Relaxed crystal structures

CBr3F (Pnma), relaxed in HSE06+D3:
{"group": "Pnma", "cell": {"a": 8.586, "b": 9.695, "c": 6.271}, "sites": [["C", "4c", 0.069, 0.25, 0.1069], ["Br", "4c", 0.2095, 0.25, 0.8668], ["Br", "8d", 0.0979, 0.0861, 0.276], ["F", "4c", 0.424, 0.25, 0.4682]]}

MgB4 (Pnma), relaxed in HSE06+D3:
{"group": "Pnma", "cell": {"a": 5.37, "b": 4.335, "c": 7.363}, "sites": [["Mg", "4c", 0.0502, 0.25, 0.1384], ["B", "4c", 0.0541, 0.25, 0.6468], ["B", "4c", 0.2208, 0.25, 0.8465], ["B", "8d", 0.1341, 0.0578, 0.4372]]}

POBr3 (Pnma), relaxed in HSE06+D3:
{"group": "Pnma", "cell": {"a": 9.171, "b": 9.796, "c": 6.086}, "sites": [["P", "4c", 0.1903, 0.25, 0.1284], ["O", "4c", 0.3338, 0.25, 0.0232], ["Br", "4c", 0.0136, 0.25, 0.8941], ["Br", "8d", 0.1548, 0.0741, 0.3365]]}

Li2(OH)I (Pnma), relaxed in HSE06+D3:
{"group": "Pnma", "cell": {"a": 9.879, "b": 5.428, "c": 6.562}, "sites": [["Li", "8d", 0.1125, 0.0005, 0.0614], ["O", "4c", 0.4787, 0.25, 0.4147], ["H", "4c", 0.4474, 0.25, 0.2753], ["I", "4c", 0.3333, 0.25, 0.9184]]}

CsBeF3 (Pnma), relaxed in HSE06+D3:
{"group": "Pnma", "cell": {"a": 4.783, "b": 6.032, "c": 12.407}, "sites": [["Cs", "4c", 0.2297, 0.25, 0.1049], ["Be", "4c", 0.324, 0.25, 0.8207], ["F", "4c", 0.1481, 0.25, 0.7124], ["F", "8d", 0.2336, 0.5392, 0.3825]]}

RbPO3 (Pnma), relaxed in HSE06+D3:
{"group": "Pnma", "cell": {"a": 4.489, "b": 6.056, "c": 12.555}, "sites": [["Rb", "4c", 0.2172, 0.25, 0.0964], ["P", "4c", 0.335, 0.25, 0.8257], ["O", "4c", 0.1796, 0.25, 0.7104], ["O", "8d", 0.2243, 0.5386, 0.3813]]}

RbPO3 (Pna21), relaxed in HSE06+D3:
{"group": "Pna2_1", "cell": {"a": 4.541, "b": 12.77, "c": 5.96}, "sites": [["Rb", "4a", 0.2157, 0.1038, 0.25], ["P", "4a", 0.3231, 0.8231, 0.2599], ["O", "4a", 0.1536, 0.7149, 0.314], ["O", "4a", 0.2545, 0.9018, 0.4352], ["O", "4a", 0.2885, 0.8497, 0.0196]]}

LaBO3 (Pnma), relaxed in HSE06+D3:
{"group": "Pnma", "cell": {"a": 5.789, "b": 5.069, "c": 8.193}, "sites": [["La", "4c", 0.2435, 0.25, 0.0846], ["B", "4c", 0.0844, 0.25, 0.7395], ["O", "4c", 0.098, 0.25, 0.5735], ["O", "8d", 0.0889, 0.0175, 0.8239]]}

PbCO3 (Pnma), relaxed in HSE06+D3:
{"group": "Pnma", "cell": {"a": 6.093, "b": 5.171, "c": 8.506}, "sites": [["Pb", "4c", 0.2453, 0.25, 0.0834], ["C", "4c", 0.0862, 0.25, 0.7407], ["O", "4c", 0.0941, 0.25, 0.5903], ["O", "8d", 0.0886, 0.0356, 0.8164]]}

KNO3 (Pnma), relaxed in HSE06+D3:
{"group": "Pnma", "cell": {"a": 6.308, "b": 5.385, "c": 9.095}, "sites": [["K", "4c", 0.2447, 0.25, 0.0834], ["N", "4c", 0.0896, 0.25, 0.745], ["O", "4c", 0.0937, 0.25, 0.6086], ["O", "8d", 0.0895, 0.0503, 0.8134]]}

SrCO3 (Pnma), relaxed in HSE06+D3:
{"group": "Pnma", "cell": {"a": 5.953, "b": 5.081, "c": 8.363}, "sites": [["Sr", "4c", 0.2431, 0.25, 0.0837], ["C", "4c", 0.0875, 0.25, 0.7411], ["O", "4c", 0.0968, 0.25, 0.5885], ["O", "8d", 0.0882, 0.0322, 0.818]]}

KSiH3 (Pnma), relaxed in HSE06+D3:
{"group": "Pnma", "cell": {"a": 8.568, "b": 5.198, "c": 6.628}, "sites": [["K", "4c", 0.1894, 0.25, 0.1526], ["Si", "4c", 0.0428, 0.25, 0.6518], ["H", "4c", 0.3677, 0.25, 0.802], ["H", "8d", 0.0776, 0.036, 0.8063]]}

LiOH (P4/nmm), relaxed in HSE06+D3:
{"group": "P4/nmm", "origin": 1, "cell": {"a": 3.468, "c": 4.075}, "sites": [["Li", "2a", 0, 0, 0], ["O", "2c", 0, 0.5, 0.2053], ["H", "2c", 0, 0.5, 0.4398]]}
